Relaxed structures: I4/mmm TaNi2(110) on I41/a SrZnF4(001)

5 cells of TaNi2(110) on 3 of SrZnF4(001), with [3-3-1] along [110]; the film is strained by +2.8% and −0.6% in the plane and −0.5% along its normal. The learned potential PET-MAD placed the film on the substrate, for up to three pairs of terminations. DFT then relaxed up to 6 Å on each side of the interface, with the rest of the substrate held and the rest of the film rigid, and the same atoms of each slab alone.

The interface (84 F, 60 Ni, 21 Sr, 30 Ta and 21 Zn atoms), relaxed in r2SCAN+rVV10:
216
Lattice="5.4266 5.4266 0 -10.8533 5.4266 0 0 0 46.08" pbc="T T F"
F -1.057 1.279 6.991
F -4.368 4.148 6.992
F 1.059 4.148 6.992
F -6.484 6.706 6.991
F -1.057 6.706 6.991
F -4.368 9.575 6.992
Sr -2.714 2.712 7.945
Sr 2.713 2.712 7.945
Zn -5.428 5.426 7.889
Zn -0.002 5.426 7.889
Zn 5.425 5.426 7.889
Sr -2.714 8.139 7.945
F -6.794 4.487 8.897
F -1.367 4.487 8.897
F 4.059 4.487 8.897
F -9.475 6.354 8.889
F -4.049 6.354 8.889
F 1.378 6.354 8.889
F -1.389 1.826 9.858
F -4.026 3.589 9.863
F 1.401 3.589 9.863
F -6.816 7.252 9.858
F -1.389 7.252 9.858
F -4.026 9.016 9.863
Zn -5.427 2.714 10.833
Zn 0 2.714 10.833
Sr -8.141 5.425 10.819
Sr -2.714 5.425 10.819
Sr 2.713 5.425 10.819
Zn -5.427 8.14 10.833
F 0.899 1.335 11.82
F -6.324 4.092 11.821
F -0.897 4.092 11.821
F -4.527 6.761 11.82
F 0.899 6.761 11.82
F -6.324 9.519 11.821
F -1.804 1.348 12.72
F -3.623 4.079 12.72
F 1.804 4.079 12.72
F -7.23 6.774 12.72
F -1.804 6.774 12.72
F -3.623 9.505 12.72
Sr 0 0 13.723
Zn -2.713 2.713 13.723
Zn 2.713 2.713 13.723
Sr -5.427 5.427 13.723
Sr 0 5.427 13.723
Zn -2.713 8.14 13.723
F 1.348 1.803 14.726
F -6.774 3.623 14.726
F -1.348 3.623 14.726
F -4.079 7.23 14.726
F 1.348 7.23 14.726
F -6.774 9.05 14.726
F -1.348 0.91 15.608
F -4.079 4.517 15.608
F 1.348 4.517 15.608
F -6.774 6.337 15.608
F -1.348 6.337 15.608
F -4.079 9.943 15.608
Sr -5.427 2.713 16.611
Sr 0 2.713 16.611
Zn -8.14 5.427 16.611
Zn -2.713 5.427 16.611
Zn 2.713 5.427 16.611
Sr -5.427 8.14 16.611
F -7.23 4.061 17.613
F -1.804 4.061 17.613
F 3.623 4.061 17.613
F -9.05 6.792 17.613
F -3.623 6.792 17.613
F 1.804 6.792 17.613
F -0.91 1.366 18.496
F -4.517 4.061 18.496
F 0.91 4.061 18.496
F -6.337 6.792 18.496
F -0.91 6.792 18.496
F -4.517 9.488 18.496
Zn 0 0 19.498
Sr -2.713 2.713 19.498
Sr 2.713 2.713 19.498
Zn -5.427 5.427 19.498
Zn 0 5.427 19.498
Sr -2.713 8.14 19.498
F -6.792 4.517 20.501
F -1.366 4.517 20.501
F 4.061 4.517 20.501
F -9.488 6.336 20.501
F -4.061 6.337 20.501
F 1.366 6.336 20.501
F -1.442 1.718 21.34
F -4.019 9.132 21.315
F 1.306 3.584 21.384
F -4.027 3.652 21.38
F -6.84 7.238 21.403
F -1.3 7.336 21.483
Zn -5.43 8.23 22.192
Zn -0.063 2.595 22.291
Sr 2.655 5.319 22.412
Sr -2.683 5.523 22.369
Zn -5.403 2.886 22.508
Sr -8.118 5.425 22.475
F -4.469 6.932 23.226
F 0.885 1.279 23.274
F -0.954 4.007 23.294
F -6.174 4.423 23.337
F -6.247 9.561 23.276
F 1.005 6.897 23.473
F -1.693 1.257 24.107
F -3.787 4.079 24.058
F -1.647 7.028 24.369
F -3.451 9.373 24.46
F 1.962 4.147 24.59
F -7.518 6.892 24.646
Zn -2.921 2.555 24.751
Sr -10.732 5.374 25.133
Sr -5.301 5.948 25.185
Sr -0.209 5.164 25.262
Zn -2.603 8.098 25.822
F 0.591 2.196 25.998
Zn 2.723 2.846 25.963
F -2.902 5.429 26.038
F -5.767 8.521 25.962
F -1.706 3.281 26.066
F -6.646 4.245 26.053
F 1.507 6.835 26.075
Ta 0.609 2.194 28.031
Ta -2.715 5.527 28.009
Ta -5.87 8.71 28.025
Ta -7.02 4.388 28.055
Ta 1.703 6.542 28.083
Ni -1.904 2.932 28.161
Ni 2.433 4.024 28.161
Ni -7.729 6.931 28.189
Ni -3.367 8.005 28.159
Ni -0.1 4.775 28.328
Ni -9.527 5.114 28.273
Ni 4.23 5.809 28.264
Ni -5.212 6.195 28.341
Ni -0.882 7.245 28.256
Ni -4.493 3.67 28.353
Ni -2.294 4.239 30.231
Ni 0.96 0.992 30.327
Ta -1.557 1.701 30.298
Ni 0.291 3.457 30.337
Ni 2.063 5.311 30.298
Ni -7.342 5.643 30.292
Ta -0.491 6.033 30.34
Ni -3.021 6.728 30.294
Ta -8.071 8.193 30.306
Ni -1.233 8.586 30.307
Ta -3.746 9.278 30.332
Ni -6.247 9.967 30.326
Ni -4.075 2.355 30.352
Ta -4.824 4.924 30.365
Ni -5.559 7.514 30.351
Ta 0.593 2.216 32.522
Ni -1.95 2.948 32.513
Ni 2.394 4.02 32.526
Ta -7.006 4.393 32.52
Ni -0.139 4.75 32.542
Ni -9.544 5.108 32.539
Ta -2.657 5.473 32.51
Ni 4.197 5.839 32.53
Ni -5.202 6.2 32.547
Ta 1.688 6.552 32.523
Ni -7.745 6.919 32.522
Ni -0.863 7.288 32.536
Ni -3.392 8.003 32.534
Ta -5.923 8.733 32.525
Ni -4.475 3.66 32.554
Ta -1.563 1.679 34.725
Ni -4.104 2.396 34.725
Ni 0.238 3.481 34.725
Ni -2.278 4.221 34.725
Ta -4.819 4.935 34.725
Ni 2.064 5.306 34.725
Ni -7.36 5.652 34.725
Ta -0.478 6.02 34.725
Ni -9.875 6.392 34.725
Ni -3.018 6.737 34.725
Ni -5.534 7.477 34.725
Ta -8.075 8.191 34.725
Ni -1.192 8.562 34.725
Ta -3.734 9.276 34.725
Ni -6.274 9.993 34.725
Ta 0.603 2.221 36.919
Ni -1.925 2.923 36.936
Ni -4.467 3.69 36.931
Ni 2.416 4.008 36.936
Ta -6.994 4.391 36.919
Ni -0.126 4.776 36.931
Ni -9.522 5.094 36.936
Ta -2.653 5.477 36.919
Ni 4.215 5.861 36.931
Ni -5.181 6.179 36.936
Ta 1.688 6.562 36.919
Ni -7.723 6.946 36.931
Ni -0.839 7.264 36.936
Ni -3.382 8.031 36.931
Ta -5.909 8.733 36.919
Ni 0.959 0.979 39.022
Ni -4.088 2.381 39.02
Ni 0.254 3.467 39.02
Ni -2.297 4.235 39.022
Ni 2.045 5.32 39.022
Ni -7.343 5.637 39.02
Ni -3.002 6.723 39.02
Ni -5.553 7.491 39.022
Ni -1.211 8.576 39.022
Ni -6.258 9.979 39.02
Ta -1.565 1.678 39.08
Ta -4.821 4.934 39.08
Ta -0.48 6.019 39.08
Ta -8.077 8.19 39.08
Ta -3.736 9.275 39.08

The strained slab of I4/mmm TaNi2(110) alone (60 Ni and 30 Ta atoms), relaxed in r2SCAN+rVV10:
90
Lattice="5.4266 5.4266 0 -10.8533 5.4266 0 0 0 24" pbc="T T F"
Ta 0.541 2.195 6.511
Ta -7.056 4.366 6.512
Ta -2.715 5.45 6.511
Ta 1.627 6.536 6.512
Ta -5.971 8.707 6.512
Ni -1.983 2.901 6.613
Ni -4.535 3.657 6.614
Ni 2.359 3.987 6.613
Ni -0.194 4.742 6.613
Ni -9.58 5.073 6.613
Ni 4.148 5.827 6.614
Ni -5.238 6.157 6.613
Ni -7.79 6.913 6.614
Ni -0.898 7.243 6.613
Ni -3.45 7.998 6.613
Ni 0.894 0.963 8.68
Ta -1.625 1.654 8.697
Ni -4.138 2.346 8.681
Ta 2.716 2.738 8.697
Ni 0.201 3.43 8.68
Ni -2.358 4.22 8.68
Ta -4.881 4.91 8.697
Ni 1.981 5.304 8.68
Ni -7.399 5.6 8.681
Ta -0.539 5.996 8.697
Ni -3.055 6.686 8.68
Ni -5.618 7.474 8.68
Ni -1.274 8.56 8.681
Ta -3.796 9.25 8.697
Ni -6.313 9.941 8.681
Ta 0.542 2.194 10.906
Ni -1.998 2.919 10.903
Ni -4.53 3.637 10.904
Ni 2.347 4.005 10.904
Ta -7.055 4.365 10.906
Ni -0.187 4.722 10.903
Ni -9.591 5.091 10.903
Ta -2.715 5.449 10.906
Ni 4.157 5.809 10.904
Ni -5.25 6.176 10.904
Ta 1.627 6.534 10.906
Ni -7.781 6.894 10.904
Ni -0.912 7.26 10.904
Ni -3.441 7.979 10.903
Ta -5.969 8.706 10.906
Ni 0.92 0.939 13.098
Ta -1.621 1.652 13.098
Ni -4.162 2.369 13.098
Ta 2.72 2.738 13.098
Ni 0.18 3.454 13.098
Ni -2.336 4.195 13.098
Ni 4.521 4.54 13.098
Ta -4.877 4.908 13.098
Ni 2.006 5.28 13.098
Ni -7.418 5.625 13.098
Ta -0.536 5.994 13.098
Ni -3.076 6.71 13.098
Ni -5.592 7.45 13.098
Ni -1.25 8.536 13.098
Ta -3.792 9.25 13.098
Ta 0.545 2.194 15.292
Ni -1.983 2.896 15.309
Ni -4.525 3.664 15.304
Ni 2.358 3.982 15.309
Ta -7.052 4.365 15.292
Ni -0.184 4.749 15.304
Ni -9.58 5.067 15.309
Ta -2.711 5.45 15.292
Ni 4.157 5.834 15.304
Ni -5.239 6.152 15.309
Ta 1.63 6.535 15.292
Ni -7.781 6.92 15.304
Ni -0.898 7.238 15.309
Ni -3.44 8.005 15.304
Ta -5.967 8.706 15.292
Ni 0.901 0.952 17.395
Ni -4.146 2.355 17.393
Ni 0.196 3.44 17.393
Ni -2.355 4.208 17.395
Ni 1.987 5.294 17.395
Ni -7.401 5.611 17.393
Ni -3.06 6.696 17.393
Ni -5.611 7.464 17.395
Ni -1.269 8.55 17.395
Ni -6.316 9.952 17.393
Ta -1.623 1.651 17.453
Ta 2.718 2.737 17.453
Ta -4.879 4.907 17.453
Ta -0.538 5.993 17.453
Ta -3.793 9.249 17.453
